Relaxed crystal structures

LiFeGeO4 (Pnma), relaxed in r2SCAN+U:
{"group": "Pnma", "cell": {"a": 10.3, "b": 5.819, "c": 4.906}, "sites": [["Li", "4a", 0, 0, 0], ["Fe", "4c", 0.2293, 0.25, 0.501], ["Ge", "4c", 0.4072, 0.25, 0.9549], ["O", "4c", 0.0618, 0.25, 0.6926], ["O", "4c", 0.4028, 0.25, 0.3061], ["O", "8d", 0.1762, 0.5247, 0.2814]]}

LiFeVO4 (Pnma), relaxed in r2SCAN+U:
{"group": "Pnma", "cell": {"a": 10.496, "b": 6.116, "c": 4.866}, "sites": [["Li", "4a", 0, 0, 0], ["Fe", "4c", 0.2266, 0.25, 0.4756], ["V", "4c", 0.4073, 0.25, 0.9265], ["O", "4c", 0.0564, 0.25, 0.7106], ["O", "4c", 0.4087, 0.25, 0.2768], ["O", "8d", 0.1676, 0.5273, 0.2786]]}

LiFeTiO4 (Pnma), relaxed in r2SCAN+U:
{"group": "Pnma", "cell": {"a": 10.39, "b": 5.821, "c": 5.02}, "sites": [["Li", "4a", 0, 0, 0], ["Fe", "4c", 0.2338, 0.25, 0.5025], ["Ti", "4c", 0.4044, 0.25, 0.9603], ["O", "4c", 0.0637, 0.25, 0.6804], ["O", "4c", 0.4042, 0.25, 0.3208], ["O", "8d", 0.1791, 0.518, 0.2789]]}

LiFeSnO4 (Pnma), relaxed in r2SCAN+U:
{"group": "Pnma", "cell": {"a": 10.724, "b": 5.848, "c": 5.08}, "sites": [["Li", "4a", 0, 0, 0], ["Sn", "4c", 0.2364, 0.25, 0.5106], ["Fe", "4c", 0.4174, 0.25, 0.9693], ["O", "4c", 0.0708, 0.25, 0.6975], ["O", "4c", 0.4053, 0.25, 0.3296], ["O", "8d", 0.1745, 0.5188, 0.278]]}

LiFeCrO4 (Pnma), relaxed in r2SCAN+U:
{"group": "Pnma", "cell": {"a": 10.341, "b": 5.782, "c": 4.91}, "sites": [["Li", "4a", 0, 0, 0], ["Fe", "4c", 0.2291, 0.25, 0.5044], ["Cr", "4c", 0.4083, 0.25, 0.9538], ["O", "4c", 0.0623, 0.25, 0.6937], ["O", "4c", 0.4019, 0.25, 0.3062], ["O", "8d", 0.1765, 0.523, 0.2796]]}

Li4Fe4V4O15(OH) (P1), relaxed in r2SCAN+U:
{"group": "P1", "cell": {"a": 4.913, "b": 6.086, "c": 10.564, "alpha": 90.37, "beta": 90.6, "gamma": 90.83}, "sites": [["Li", "1a", 0, 0, 0], ["Li", "1a", 0.0045, 0.4985, 0.9842], ["Li", "1a", 0.5096, 0.4594, 0.49], ["Li", "1a", 0.5252, 0.9225, 0.4217], ["Fe", "1a", 0.0377, 0.7228, 0.2591], ["Fe", "1a", 0.485, 0.7388, 0.7613], ["Fe", "1a", 0.5118, 0.2429, 0.216], ["Fe", "1a", 0.9699, 0.2294, 0.7224], ["V", "1a", 0.0567, 0.2289, 0.3888], ["V", "1a", 0.4301, 0.2431, 0.8956], ["V", "1a", 0.5772, 0.743, 0.0806], ["V", "1a", 0.9317, 0.725, 0.5819], ["O", "1a", 0.2204, 0.227, 0.5552], ["O", "1a", 0.2218, 0.9931, 0.319], ["O", "1a", 0.2298, 0.7383, 0.0772], ["O", "1a", 0.2421, 0.4467, 0.3196], ["O", "1a", 0.2791, 0.7345, 0.5801], ["O", "1a", 0.2845, 0.465, 0.82], ["O", "1a", 0.2873, 0.02, 0.8165], ["O", "1a", 0.291, 0.2425, 0.0424], ["O", "1a", 0.7089, 0.2083, 0.3983], ["O", "1a", 0.7134, 0.7396, 0.9329], ["O", "1a", 0.7162, 0.9747, 0.152], ["O", "1a", 0.7281, 0.5257, 0.1594], ["O", "1a", 0.7779, 0.2424, 0.8995], ["O", "1a", 0.7873, 0.5004, 0.6555], ["O", "1a", 0.7876, 0.9454, 0.6601], ["O", "1a", 0.8017, 0.7084, 0.4314], ["H", "1a", 0.3205, 0.0965, 0.5775]]}

LiFeVO4 (P4322), relaxed in r2SCAN+U:
{"group": "P4_322", "cell": {"a": 5.86, "c": 8.215}, "sites": [["Li", "4a", 0, 0.2358, 0], ["Fe", "4c", 0.2549, 0.2549, 0.625], ["V", "4b", 0.5, 0.229, 0], ["O", "8d", 0.0204, 0.2688, 0.2581], ["O", "8d", 0.2677, 0.488, 0.0167]]}
